Relaxed structures: amorphous SiO2/HfO2 with an oxide layer of 75% Al and 25% Ta

Each slab has the added oxide between SiO2 below and HfO2 above. Learned potentials melted, quenched and relaxed it. DFT then relaxed only its middle, for up to 12 steps.

A slab (Al6Hf24O110Si24Ta2), relaxed in r2SCAN:
166
Lattice="10.5 0 0 0 10.5 0 0 0 29" pbc="T T F"
O 7.487 4.775 5.28
O 4.785 4.361 5.389
O 6.222 2.207 5.552
O 2.153 3.563 5.749
O 9.976 4.324 5.713
O 9.567 6.902 5.745
Si 6.265 3.812 5.838
O 0.274 1.742 6.038
Si 8.825 5.439 6.042
O 1.538 8.068 5.965
O 9.984 9.557 6.134
O 6.051 10.086 6.112
O 8.296 1.01 6.205
Si 0.625 3.317 6.283
Si 3.409 4.463 6.272
O 2.889 5.972 6.293
O 4.306 8.141 6.369
Si 6.728 1.001 6.535
Si 10.488 8.053 6.483
Si 9.77 0.587 6.626
Si 2.859 7.511 6.733
Si 5.507 8.925 7.115
O 6.395 3.799 7.458
O 8.242 5.737 7.529
O 6.797 7.999 7.553
O 0.604 3.731 7.837
O 3.838 4.085 7.806
O 0.049 7.833 8.134
O 9.853 0.628 8.233
O 6.477 1.127 8.163
Si 7.15 6.618 8.346
O 2.609 7.785 8.317
O 4.895 9.647 8.433
Si 5.287 4.387 8.468
O 5.663 5.964 8.534
Si 5.537 0.372 9.308
Si 1.26 7.729 9.25
Si 0.229 3.888 9.418
Si 10.235 1.063 9.7
O 9.821 2.619 9.849
O 5.438 3.554 9.846
O 7.836 6.896 9.778
O 1.353 0.982 9.935
O 9.852 5.177 9.928
O 4.144 0.939 9.96
O 1.659 3.862 10.183
O 1.778 6.507 10.17
O 0.781 8.822 10.381
O 6.569 0.104 10.571
O 9.25 0.13 10.567
Si 8.57 5.786 10.709
Si 2.748 0.894 10.797
O 7.498 4.623 11.025
Si 5.921 4.306 11.201
O 4.926 5.537 11.326
Si 7.925 10.362 11.443
Hf 3.129 6.336 11.607
O 2.551 10.048 11.692
O 2.823 2.173 11.803
Si 1.877 3.492 11.752
Si 1.206 9.147 11.937
O 8.889 6.495 12.145
O 7.917 8.884 12.092
O 0.419 3.164 12.332
O 4.002 7.871 12.318
O 5.903 3.343 12.527
O 2.521 4.72 12.583
O 8.273 0.824 12.749
O 1.283 7.671 12.673
O 0.198 10.108 12.858
Si 8.106 7.623 13.09
Si 9.593 0.493 13.65
O 6.699 7.204 13.722
Al 4.442 8.688 13.719
Al 10.333 3.591 13.847
Al 0.314 6.88 13.991
O 5.51 10.091 13.969
O 0.021 5.192 14.343
O 9.266 7.799 14.259
O 3.086 9.886 14.321
O 10.029 1.929 14.398
Ta 5.95 3.282 14.385
O 4.585 1.989 14.724
Si 4.37 0.371 14.786
O 7.682 2.951 14.923
O 5.502 4.952 14.942
O 9.097 10.252 15.06
Al 5.836 6.7 15.176
O 4.374 7.716 15.223
O 0.986 7.815 15.348
Al 10.023 8.819 15.876
Hf 8.734 1.532 16.208
Hf 2.504 8.927 16.218
O 4.114 0.04 16.351
O 7.018 6.856 16.479
O 0.778 10.089 16.456
O 7.039 1.455 17.015
O 10.002 2.416 17.442
O 9.673 7.891 17.443
O 2.239 7.478 17.659
O 1.938 4.744 17.789
O 9.359 5.119 17.843
O 6.331 4.739 17.851
O 9.114 0.056 18.027
Ta 7.672 6.016 17.991
Hf 0.682 6.228 18.127
O 2.528 9.89 18.133
O 5.996 9.914 18.171
Hf 4.254 0.588 18.278
Hf 0.816 0.877 18.251
O 2.658 1.948 18.283
Al 7.327 0.739 18.643
O 5.435 1.869 19.12
O 7.593 7.503 19.229
Hf 9.411 8.924 19.313
O 7.877 2.319 19.435
Hf 9.487 3.494 19.382
Hf 2.318 3.669 19.363
Hf 6.056 3.652 19.529
O 4.268 7.48 19.489
Hf 2.524 8.441 19.533
Hf 5.866 8.597 19.612
O 0.613 2.345 19.71
O 0.602 7.56 19.659
O 0.571 10.106 19.837
O 4.174 4.413 19.909
O 0.621 4.923 19.911
O 7.776 4.884 19.938
O 4.151 10.002 20.02
O 7.674 10.027 20.017
O 2.43 3.643 21.611
O 5.932 3.639 21.609
O 9.427 3.641 21.608
O 2.434 8.892 21.615
O 5.927 8.891 21.608
O 9.429 8.89 21.611
O 2.429 0.92 21.807
O 5.928 0.919 21.808
O 9.429 0.917 21.805
O 2.43 6.171 21.805
O 5.93 6.168 21.803
O 9.43 6.169 21.805
Hf 0.679 5.058 22.093
Hf 4.179 5.056 22.091
Hf 7.679 5.056 22.092
Hf 0.679 10.307 22.096
Hf 4.178 10.305 22.097
Hf 7.677 10.306 22.093
Hf 2.429 2.393 23.195
Hf 5.929 2.393 23.196
Hf 9.428 2.394 23.193
Hf 2.431 7.642 23.197
Hf 5.93 7.643 23.193
Hf 9.43 7.643 23.196
O 0.678 1.248 23.62
O 4.177 1.246 23.622
O 7.679 1.248 23.618
O 0.676 3.69 23.567
O 4.18 3.688 23.567
O 7.679 3.69 23.569
O 0.68 6.497 23.62
O 4.181 6.495 23.618
O 7.68 6.497 23.617
O 0.678 8.938 23.571
O 4.183 8.938 23.573
O 7.677 8.939 23.568

A slab (Al6Hf24O110Si24Ta2), relaxed in r2SCAN:
166
Lattice="10.5 0 0 0 10.5 0 0 0 29" pbc="T T F"
O 8.751 1.072 5.395
O 0.899 1.515 5.512
O 9.747 3.645 5.603
O 7.981 8.925 5.673
O 6.188 0.344 5.873
O 3.649 1.097 5.927
O 9.071 6.394 5.879
Si 9.928 2.061 5.983
Si 7.746 10.481 6.112
O 7.373 4.471 6.251
Si 8.949 4.845 6.384
Si 2.13 1.106 6.51
Si 8.864 7.868 6.554
O 10.311 8.581 6.633
Si 5.07 1.144 6.725
O 5.533 2.681 6.891
O 1.906 10.106 7.087
Si 6.373 3.944 7.402
O 9.815 1.931 7.612
O 2.064 2.247 7.644
O 8.029 0.079 7.718
O 5.334 5.141 7.743
Si 0.784 9.171 7.77
O 9.45 4.824 7.941
O 8.181 7.773 8.039
O 4.922 0.519 8.225
O 1.421 7.861 8.456
Si 9.256 0.728 8.55
O 7.304 3.575 8.695
O 10.433 10.126 8.782
O 3.167 4.187 8.892
Si 4.35 5.271 9.011
Si 2.384 2.801 9.107
O 3.718 6.763 9.091
Si 8.422 4.68 9.232
Si 2.12 7.029 9.63
Si 8.258 7.564 9.632
O 7.644 6.05 9.728
Si 4.501 0.611 9.77
O 3.425 1.817 9.882
O 1.288 5.648 9.851
O 1.076 3.025 9.994
O 8.758 0.974 10.051
O 9.737 7.429 10.266
O 3.759 9.757 10.301
O 9.417 4.308 10.444
O 5.053 4.826 10.412
O 7.71 8.928 10.408
Si 0.545 4.428 10.607
O 5.849 0.733 10.71
O 1.649 7.914 10.968
Si 8.496 10.225 11.062
Si 0.091 8.085 11.476
O 9.928 9.647 11.659
O 1.786 0.031 11.903
Si 3.239 9.851 11.851
Si 4.651 4.706 11.984
O 0.848 4.511 12.184
O 7.766 0.507 12.297
O 3.658 5.952 12.3
Si 5.943 0.536 12.361
O 4.205 0.553 12.511
O 3.898 3.392 12.536
O 3.57 8.549 12.716
O 6.047 4.878 12.768
O 10.286 7.467 12.91
O 9.875 2.012 13.239
O 6.148 1.882 13.319
O 6.047 9.623 13.283
Hf 0.573 0.317 13.411
Al 8.015 2.018 13.523
O 8.24 3.901 13.533
Hf 10.298 3.999 13.727
Ta 3.496 6.965 13.895
Hf 4.026 2.126 14.052
Si 6.973 4.872 14.075
O 1.477 9.212 14.222
O 2.183 1.149 14.44
O 7.332 6.385 14.479
O 1.84 6.616 14.529
O 9.611 9.784 14.666
Si 5.512 9.546 14.801
Hf 0.122 7.77 14.869
O 9.896 5.694 14.962
O 4.548 5.878 14.962
O 4.712 0.405 15.206
O 4.267 8.517 15.213
O 8.133 1.721 15.272
O 6.501 3.986 15.365
O 0.605 3.644 15.509
Hf 2.743 10.012 15.635
O 3.915 3.177 15.659
O 6.805 9.089 15.709
Al 7.337 7.34 15.901
Si 10.254 4.784 16.317
Hf 8.58 10.484 16.271
O 8.99 7.726 16.486
O 1.485 8.433 16.519
Al 7.513 2.991 16.598
Hf 4.725 4.604 16.661
O 8.911 4.127 16.926
O 10.203 0.459 17.242
O 6.382 6.662 17.232
O 0.545 5.821 17.316
O 3.432 6.533 17.301
O 2.928 0.354 17.352
O 7.287 1.336 17.471
O 6.405 3.88 17.798
Ta 1.768 7.222 18.005
Hf 4.901 7.542 18.305
Al 9.055 7.822 18.29
O 8.261 9.414 18.337
O 3.867 4.262 18.405
O 5.443 9.427 18.606
O 0.173 8.364 18.803
O 3.041 8.5 18.872
Hf 6.906 0.324 19.117
Hf 10.376 10.408 19.106
Hf 3.518 10.485 19.144
Hf 7.195 5.049 19.197
O 8.47 6.614 19.419
O 1.397 3.491 19.644
Al 2.736 4.571 19.623
O 1.631 0.671 19.713
O 5.12 1.166 19.729
O 8.649 3.836 19.694
O 1.865 6.187 19.696
O 5.413 6.341 19.734
O 8.78 1.001 19.784
Al 10.298 3.744 20.078
O 3.401 10.309 21.349
O 3.399 5.057 21.354
O 6.901 5.059 21.352
O 10.408 5.065 21.357
O 6.905 10.308 21.35
O 10.4 10.314 21.352
O 3.402 2.335 21.546
O 6.904 2.335 21.546
O 10.403 2.342 21.543
O 3.402 7.584 21.548
O 6.904 7.584 21.547
O 10.404 7.59 21.546
Hf 1.65 1.224 21.832
Hf 5.152 1.222 21.834
Hf 8.655 1.222 21.835
Hf 1.652 6.472 21.84
Hf 5.152 6.471 21.837
Hf 8.655 6.473 21.836
Hf 3.402 3.806 22.937
Hf 6.903 3.806 22.935
Hf 10.404 3.808 22.938
Hf 3.404 9.058 22.934
Hf 6.905 9.057 22.935
Hf 10.404 9.06 22.936
O 1.653 5.101 23.317
O 5.151 5.099 23.31
O 8.65 5.1 23.307
O 1.651 10.352 23.305
O 5.152 10.35 23.306
O 8.651 10.351 23.31
O 1.651 2.658 23.361
O 5.153 2.658 23.36
O 8.655 2.659 23.363
O 1.653 7.912 23.364
O 5.154 7.909 23.36
O 8.655 7.909 23.363

A slab (Al6Hf24O110Si24Ta2), relaxed in r2SCAN:
166
Lattice="10.5 0 0 0 10.5 0 0 0 30" pbc="T T F"
O 8.5 3.417 5.478
O 6.526 1.433 5.996
Si 7.221 2.867 6.397
O 3.839 0.305 6.566
O 5.876 3.805 6.61
Si 9.366 3.855 6.867
Si 5.399 0.698 6.962
O 9.153 5.465 7.019
O 0.466 3.497 7.087
O 6.089 9.77 7.23
O 1.533 9.385 7.417
Si 2.679 0.043 7.713
O 8.234 2.994 7.75
O 3.312 3.668 7.71
O 7.688 7.738 7.808
O 1.906 1.447 7.945
Si 4.943 3.433 7.921
Si 1.785 3.06 8.012
Si 8.811 6.591 8.14
O 5.182 1.82 8.153
O 10.291 7.312 8.333
Si 6.584 8.789 8.397
Si 1.046 8.331 8.596
O 2.461 7.602 9.039
O 5.242 8.067 9.02
O 5.672 4.279 9.101
O 3.459 9.999 9.059
O 8.081 5.749 9.338
O 7.314 9.8 9.446
O 1.367 3.552 9.509
Si 3.756 8.474 9.591
O 0.505 9.265 9.81
Si 6.762 5.112 10.026
O 9.028 0.82 10.745
Si 8.024 10.054 10.843
Si 1.478 3.146 11.039
O 5.987 6.267 10.969
O 3.742 8.316 11.195
O 8.861 8.691 11.174
Si 10.474 8.922 11.332
O 0.912 1.701 11.398
O 3.042 3.291 11.381
O 7.228 4.332 11.426
O 5.475 2.23 11.782
O 0.448 4.091 11.837
Si 10.037 1.094 12.011
O 6.989 10.408 12.028
O 0.684 7.695 12.128
Si 6.249 5.342 12.306
O 4.448 0.012 12.364
Si 4.276 3.165 12.383
O 0.107 10.127 12.395
Si 5.81 0.842 12.559
Si 3.883 9.035 12.626
O 4.882 4.617 12.741
O 9.178 1.768 13.181
O 9.976 5.851 13.337
Si 0.422 4.557 13.357
O 2.535 9.202 13.442
Si 0.183 7.277 13.623
O 4.944 8.251 13.616
O 1.949 4.928 13.738
O 6.82 6.021 13.691
O 3.775 2.501 13.764
O 6.013 1.203 14.153
O 9.543 8.298 14.164
O 1.189 1.197 14.601
Al 8.916 2.633 14.641
O 10.424 3.626 14.598
Al 2.251 10.35 14.677
O 7.661 3.79 14.821
Si 4.705 1.837 14.93
O 1.159 7.051 14.965
Si 7.476 5.337 15.053
O 4.127 6.176 15.237
Ta 5.389 7.663 15.332
O 7.169 8.315 15.403
O 3.757 0.597 15.463
Ta 2.455 5.513 15.493
Si 8.702 7.853 15.467
O 8.74 6.219 15.557
Hf 0.876 2.259 16.117
O 5.01 2.919 16.057
O 1.87 9.455 16.125
O 2.412 3.682 16.215
O 9.295 2.015 16.317
O 6.419 5.699 16.275
O 4.645 8.776 16.507
O 9.414 8.433 16.778
O 2.01 6.181 17.163
Hf 1.059 7.945 17.18
Al 3.767 3.139 17.371
O 1.755 1.2 17.464
Hf 3.286 10.321 17.467
Al 6.229 4.658 17.711
Al 8.569 1.859 17.956
O 4.276 1.582 18.094
O 4.504 4.619 18.05
O 7.284 3.162 18.201
O 2.624 8.498 18.312
O 7.73 0.372 18.369
O 10.374 6.966 18.579
O 0.115 4.309 18.745
O 0.087 9.581 18.724
O 2.707 3.251 18.947
O 6.924 8.372 18.944
Hf 8.995 8.38 18.864
O 9.919 1.835 19.192
O 6.713 5.328 19.305
Al 0.934 2.949 19.55
O 3.715 10.287 19.558
Hf 3.323 5.053 19.88
Hf 6.753 10.287 19.962
Hf 3.736 1.705 20.087
Hf 10.437 5.648 20.124
O 4.56 6.658 20.081
Hf 6.899 3.462 20.224
O 1.969 6.548 20.167
Hf 3.231 8.304 20.222
Hf 0.146 0.191 20.321
O 5.884 1.531 20.291
O 8.64 6.931 20.343
O 1.677 1.494 20.406
Hf 6.565 7.063 20.398
O 8.647 9.77 20.672
O 4.896 3.901 20.757
O 8.654 4.098 20.828
O 1.502 4.186 20.836
O 5.34 8.967 20.83
O 1.575 9.313 20.872
O 3.378 2.618 22.421
O 6.874 2.622 22.423
O 10.38 2.626 22.419
O 3.379 7.87 22.412
O 6.879 7.874 22.416
O 10.379 7.876 22.42
O 3.378 5.144 22.608
O 6.88 5.149 22.611
O 10.378 5.153 22.617
O 3.38 10.397 22.614
O 6.881 10.401 22.609
O 10.38 10.402 22.606
Hf 1.626 4.034 22.903
Hf 5.129 4.029 22.902
Hf 8.63 4.036 22.904
Hf 1.629 9.284 22.898
Hf 5.131 9.283 22.898
Hf 8.63 9.285 22.899
Hf 3.38 1.367 24.005
Hf 6.88 1.367 24.004
Hf 10.381 1.369 24.001
Hf 3.38 6.617 23.996
Hf 6.88 6.62 23.999
Hf 10.38 6.623 24.005
O 1.628 0.219 24.427
O 5.132 0.22 24.426
O 8.63 0.219 24.427
O 1.625 2.661 24.377
O 5.125 2.662 24.381
O 8.631 2.661 24.374
O 1.631 5.472 24.428
O 5.129 5.471 24.422
O 8.627 5.473 24.433
O 1.631 7.913 24.371
O 5.128 7.912 24.37
O 8.629 7.914 24.372

A slab (Al6Hf24O110Si24Ta2), relaxed in r2SCAN:
166
Lattice="10.5 0 0 0 10.5 0 0 0 29" pbc="T T F"
O 1.021 2.878 5.411
O 8.848 3.365 5.391
O 9.662 0.844 5.541
O 8.934 8.699 5.538
O 3.728 3.622 5.576
O 1.872 5.429 5.597
O 8.555 5.945 5.62
O 5.6 1.878 5.879
Si 10.038 2.383 5.931
O 6.349 4.383 5.872
Si 2.183 3.877 6.006
Si 7.954 4.515 6.137
O 3.03 7.819 6.225
Si 5.149 3.364 6.324
Si 9.135 7.288 6.34
Si 8.817 10.15 6.273
O 4.617 9.996 6.393
O 7.244 10.468 6.39
O 0.26 7.228 6.517
Si 1.817 6.752 6.553
Si 5.798 0.552 6.769
Si 4.233 8.568 7.06
O 5.679 7.827 7.255
O 10.024 2.492 7.558
O 2.139 3.711 7.627
O 8.223 7.359 7.698
O 8.171 4.303 7.752
O 9.385 9.998 7.774
O 4.959 3.397 7.952
O 2.187 6.271 8.064
O 5.723 0.973 8.351
Si 6.803 7.678 8.424
Si 9.48 3.697 8.5
O 0.044 4.913 8.603
O 3.749 8.803 8.574
O 1.15 9.013 8.571
Si 1.66 4.864 8.659
Si 5.235 2.309 9.11
Si 10.202 9.527 9.055
O 6.212 6.487 9.339
O 7.043 8.941 9.45
Si 2.473 8.754 9.54
O 3.86 2.199 9.918
O 9.476 8.322 9.921
O 8.975 3.391 10.032
O 10.302 0.234 10.145
O 6.457 2.683 10.077
O 2.348 4.497 10.056
O 2.463 7.377 10.453
Si 8.069 8.646 10.71
O 2.643 9.937 10.651
Si 3.042 3.233 10.878
Si 7.556 3.508 10.876
Si 6.259 6.368 10.945
O 6.962 4.968 11.233
O 1.8 2.379 11.433
O 7.298 7.482 11.536
O 4.755 6.487 11.598
Si 9.994 10.496 11.742
O 8.521 9.765 11.795
O 4.07 3.84 11.928
Si 3.178 6.975 11.866
Si 2.337 9.727 12.229
O 7.863 2.943 12.335
Al 0.448 2.686 12.387
O 0.721 9.597 12.383
O 9.956 1.338 12.578
O 3.1 8.365 12.713
O 2.51 5.847 12.814
O 3.034 0.32 13.223
Al 4.359 4.826 13.336
O 0.459 4.017 13.371
Si 7.335 3.058 13.859
O 5.827 3.755 13.958
Al 1.689 4.904 14.145
O 4.582 6.448 14.232
O 7.201 1.459 14.271
O 5.339 9.698 14.528
O 3.243 4.098 14.623
Si 3.873 10.478 14.569
O 8.398 3.831 14.77
O 4.396 1.328 15.292
O 3.044 9.359 15.448
Ta 6.491 0.349 15.63
O 0.585 5.347 15.566
Al 9.331 4.933 15.7
Ta 4.134 7.543 15.662
Hf 4.784 3.392 15.838
O 8.587 6.558 15.812
O 7.891 9.566 15.995
Al 9.173 8.238 16.187
O 2.925 6.256 16.31
O 5.895 4.913 16.384
O 5.811 7.54 16.383
O 0.337 8.721 16.353
O 6.455 2.232 16.499
Al 1.473 5.7 17.091
Hf 7.051 6.148 17.347
Hf 1.821 9.602 17.402
O 5.791 10.477 17.433
O 8.879 4.378 17.471
O 0.718 0.968 17.601
O 3.806 3.546 17.623
O 3.435 8.284 17.717
O 3.2 0.683 17.873
O 1.174 4.132 17.877
O 8.659 7.917 17.88
O 8.318 0.839 18.157
Hf 7.435 2.811 18.174
Hf 2.1 2.371 18.288
Hf 7.289 9.421 18.392
O 0.691 6.48 18.465
O 6.552 4.661 18.802
O 6.338 7.426 18.766
O 0.689 9.417 19.116
Hf 4.657 0.62 19.314
Hf 10.019 0.749 19.283
O 5.895 2.286 19.323
Hf 10.108 4.318 19.295
Hf 4.731 4.131 19.4
Hf 10 7.747 19.411
Hf 4.5 7.884 19.405
O 0.689 2.453 19.707
O 8.763 2.766 19.75
O 3.817 5.958 19.769
O 5.921 9.619 19.794
O 3.421 2.473 19.897
O 9.012 5.963 19.892
O 8.75 9.505 19.89
O 3.417 9.551 19.969
O 4.697 0.768 21.532
O 9.944 0.765 21.512
O 4.695 4.266 21.531
O 9.945 4.26 21.516
O 4.697 7.762 21.53
O 9.945 7.766 21.514
O 2.169 0.764 21.719
O 7.416 0.761 21.715
O 2.171 4.261 21.721
O 7.415 4.263 21.709
O 2.171 7.765 21.72
O 7.416 7.761 21.706
Hf 3.287 2.512 22.017
Hf 8.534 2.513 21.994
Hf 3.288 6.014 22.014
Hf 8.535 6.012 21.994
Hf 3.285 9.515 22.013
Hf 8.533 9.512 21.993
Hf 0.692 0.762 23.102
Hf 5.952 0.76 23.113
Hf 0.696 4.259 23.104
Hf 5.952 4.262 23.11
Hf 0.696 7.763 23.101
Hf 5.954 7.759 23.109
O 1.844 2.509 23.538
O 4.658 2.516 23.49
O 7.1 2.513 23.527
O 9.902 2.511 23.469
O 1.843 6.012 23.53
O 4.656 6.013 23.49
O 7.101 6.012 23.525
O 9.903 6.013 23.468
O 1.842 9.512 23.534
O 4.656 9.515 23.485
O 7.1 9.506 23.527
O 9.9 9.518 23.467

A slab (Al6Hf24O110Si24Ta2), relaxed in r2SCAN:
166
Lattice="10.5 0 0 0 10.5 0 0 0 29" pbc="T T F"
O 0.058 4.29 5.263
O 0.013 8.662 5.255
O 8.322 10.027 5.333
O 9.067 2.102 5.371
O 1.52 6.485 5.505
O 8.272 7.332 5.528
O 2.605 4.09 5.628
O 2.578 8.879 5.594
O 6.614 1.457 5.652
O 8.034 4.657 5.725
Si 9.26 3.594 5.932
Si 9.034 8.709 5.904
Si 8.101 0.973 6.007
Si 1.323 4.971 6.002
Si 1.286 8.006 5.983
O 4.821 10.1 6.018
O 4.25 2.17 6.112
O 4.728 7.453 6.149
Si 3.943 8.838 6.445
Si 5.319 1.043 6.508
Si 3.852 3.66 6.54
O 4.949 4.838 6.45
Si 8.076 6.075 6.532
Si 5.199 6.271 7.155
O 6.773 6.34 7.416
O 9.481 3.463 7.549
O 9.126 8.83 7.529
O 8.233 0.871 7.63
O 1.112 4.947 7.63
O 9.29 6.03 7.613
O 1.049 8.034 7.595
O 3.565 8.89 8.024
O 5.707 0.946 8.098
O 3.523 3.583 8.1
Si 10.117 4.784 8.253
Si 10.39 8.672 8.531
O 4.507 6.543 8.602
Si 7.152 0.854 8.849
O 1.491 1.993 8.877
Si 2.976 2.517 9.236
O 0.685 9.989 9.193
Si 4.01 7.926 9.253
O 3.299 0.904 9.707
Si 1.602 0.653 9.797
O 7.553 2.107 9.767
O 10.18 4.746 9.803
O 9.898 7.856 9.822
O 7.197 10.09 9.842
O 2.774 7.583 10.214
O 5.152 8.555 10.164
O 2.796 3.199 10.812
Si 6.487 9.07 10.879
O 5.544 3.098 10.997
O 7.549 7.889 11.117
Si 7.104 2.763 11.187
O 1.074 1.211 11.271
O 8.037 4.088 11.306
Si 9.513 4.673 11.259
Si 9.154 7.715 11.273
Si 1.411 2.721 11.784
O 9.369 6.186 11.769
Si 2.554 7.671 11.8
O 0.116 3.67 11.957
Al 4.286 2.769 12.118
O 1.435 6.509 12.137
O 2.013 9.122 12.188
O 6.037 9.67 12.325
O 9.712 8.751 12.352
O 7.415 1.868 12.494
O 4.247 1.1 12.556
O 3.882 7.317 12.721
O 2.192 2.809 13.17
Al 0.625 9.204 13.219
Si 5.122 0.045 13.33
O 4.609 3.744 13.557
Si 1.017 6.234 13.681
Al 7.442 1.833 14.218
Al 2.98 3.934 14.215
O 10.139 5.568 14.175
O 2.276 5.496 14.348
O 0.988 7.765 14.353
O 4.226 9.657 14.438
Ta 4.46 7.411 14.534
O 0.53 10.427 14.458
O 5.998 0.776 14.554
O 6.241 8.017 14.756
O 7.293 3.408 14.985
O 5.032 5.76 15.133
O 8.7 1.065 15.171
Hf 5.511 3.897 15.596
O 3.477 3.278 15.753
O 9.009 8.87 15.754
O 3.255 7.696 15.928
Ta 9.972 0.015 15.965
Hf 9.681 5.03 16.004
O 0.555 3.664 16.135
Al 1.509 7.71 16.065
Hf 4.682 0.105 16.278
Hf 7.395 8.048 16.336
O 7.861 6.066 16.425
O 5.56 1.847 16.847
O 0.594 6.362 16.769
O 2.944 1.006 16.944
O 0.987 9.146 16.907
Hf 2.035 2.879 17.094
O 0.51 1.276 17.162
O 6.002 9.322 17.185
O 5.913 4.547 17.556
O 2.75 4.777 17.721
Al 2 10.245 17.839
O 8.268 2.268 17.995
O 3.61 9.463 17.972
O 9.236 10.241 18.086
O 9.453 4.96 18.161
O 8.133 7.678 18.418
Hf 7.552 5.646 18.457
Hf 6.363 2.19 18.592
Hf 0.937 5.431 18.658
Hf 9.833 1.56 18.879
O 5.551 6.897 18.86
O 1.149 3.268 19.018
Hf 4.302 5.109 18.987
Hf 5.099 8.939 19.106
Hf 9.627 8.668 19.232
O 6.115 0.25 19.422
O 4.729 3.231 19.44
O 1.149 10.344 19.397
O 0.505 7.256 19.514
O 7.28 3.953 19.599
O 2.568 5.814 19.957
O 8.469 1.222 20.516
O 3.553 9.417 20.695
O 0.419 1.76 20.813
O 0.198 5.017 20.868
O 8.417 6.108 20.939
O 8.589 8.938 20.995
O 5 5.322 21.055
O 5.905 8.696 21.137
Hf 1.794 0.145 21.336
Hf 1.508 3.491 21.301
Hf 6.492 3.803 21.322
Hf 6.934 0.042 21.404
O 5.797 1.881 21.477
Hf 1.4 6.752 21.558
O 0.942 8.721 21.673
O 2.821 2.041 21.828
Hf 7.072 7.225 22.084
Hf 9.492 1.726 22.247
O 2.436 4.947 22.307
O 8.125 3.222 22.368
Hf 9.28 5.034 22.464
Hf 4.28 8.861 22.539
Hf 9.665 9.005 22.705
O 7.002 5.297 22.77
O 2.983 7.275 22.765
O 8.314 0.183 22.912
O 0.312 0.277 22.857
Hf 4.407 1.632 22.91
O 0.088 3.415 22.889
Hf 4.29 5.535 22.87
O 10.364 6.694 22.95
O 5.598 10.442 23.03
O 3.085 10.424 23.069
O 5.369 7.247 23.303
O 4.737 3.582 23.384
O 8.131 7.983 23.477
